Relaxed structures: Al0.125Ga0.875As0.5Sb0.5/In0.4375Al0.5625As on InP(001)

Each layer is strained to the substrate's lattice, and an alloy is one quasirandom cell.

A superlattice of the two layers (Al17As38Ga21In10Sb10), relaxed in r2SCAN:
96
Lattice="8.3226 0 0 0 8.3226 0 0 0 35.0395" pbc="T T T"
Ga 8.223 4.173 0.749
Ga 4.252 4.204 0.769
Ga 4.183 8.282 0.83
Al 8.304 8.306 0.812
Sb 2.08 4.169 2.234
As 6.235 4.192 2.22
As 2.085 8.302 2.187
As 6.241 8.293 2.214
Ga 6.18 2.075 3.553
Ga 6.24 6.251 3.641
Ga 2.166 1.957 3.651
Ga 2.079 6.351 3.712
As 4.2 2.042 5.04
Sb 8.304 2.051 5.108
As 4.184 6.273 5.055
As 8.295 6.287 5.068
Ga 4.165 4.156 6.382
Ga 0.002 4.288 6.498
Ga 4.249 8.318 6.49
Ga 8.214 8.211 6.607
Sb 2.118 4.204 8.031
Sb 6.209 4.188 8.021
Sb 2.103 8.287 8.046
As 6.198 8.275 8.019
Ga 6.243 1.963 9.441
Ga 2.069 2.088 9.562
Al 6.136 6.354 9.564
Ga 2.197 6.244 9.685
Sb 8.28 2.038 11.107
Sb 4.196 2.057 11.068
As 4.21 6.288 11.096
Sb 8.298 6.277 11.12
Ga 4.274 4.269 12.501
Ga 4.165 8.235 12.617
Ga 8.198 4.156 12.652
Al 0.007 8.318 12.79
Sb 2.136 4.178 14.03
As 6.172 4.188 14.067
As 2.15 8.283 14.089
As 6.182 8.3 14.07
Ga 6.086 2.075 15.424
Ga 2.256 1.989 15.489
Ga 6.195 6.252 15.495
Ga 2.129 6.308 15.585
Sb 8.317 2.066 16.806
As 8.294 6.265 16.822
As 4.188 2.057 17.031
As 4.197 6.262 17.004
Al 4.18 4.182 18.388
Al 4.197 8.299 18.449
In 8.302 4.252 18.472
In 8.277 8.241 18.516
As 6.108 4.17 19.941
As 2.21 4.266 19.859
As 2.192 8.22 19.899
As 6.118 8.314 20.017
Al 6.189 2.106 21.342
Al 2.148 6.225 21.339
Al 6.177 6.217 21.35
In 2.132 2.097 21.356
As 0 6.141 22.628
As 8.209 2.181 22.748
As 4.162 6.238 22.797
As 4.279 2.083 22.893
Al 4.188 4.189 24.201
Al 8.286 4.198 24.172
Al 4.194 8.294 24.2
In 8.282 8.287 24.182
As 2.083 4.163 25.493
As 2.185 0.004 25.588
As 6.229 4.273 25.61
As 6.127 8.217 25.706
In 2.145 2.111 27.138
In 6.187 2.107 27.142
In 2.141 6.217 27.135
Al 6.192 6.221 27.138
As 8.22 6.235 28.502
As 0.006 2.088 28.62
As 4.277 6.217 28.718
As 4.164 2.098 28.837
In 8.281 4.199 30.142
Al 4.189 8.286 30.133
In 8.294 8.285 30.121
Al 4.196 4.193 30.175
As 2.168 4.277 31.573
As 2.175 8.207 31.558
As 6.144 8.321 31.647
As 6.146 4.161 31.697
In 2.113 2.08 33.025
Al 6.208 2.059 33.038
Al 2.102 6.243 33.04
Al 6.223 6.262 33.027
As 4.176 6.259 34.421
As 8.31 6.26 34.394
As 4.264 2.067 34.536
As 8.218 2.059 34.468
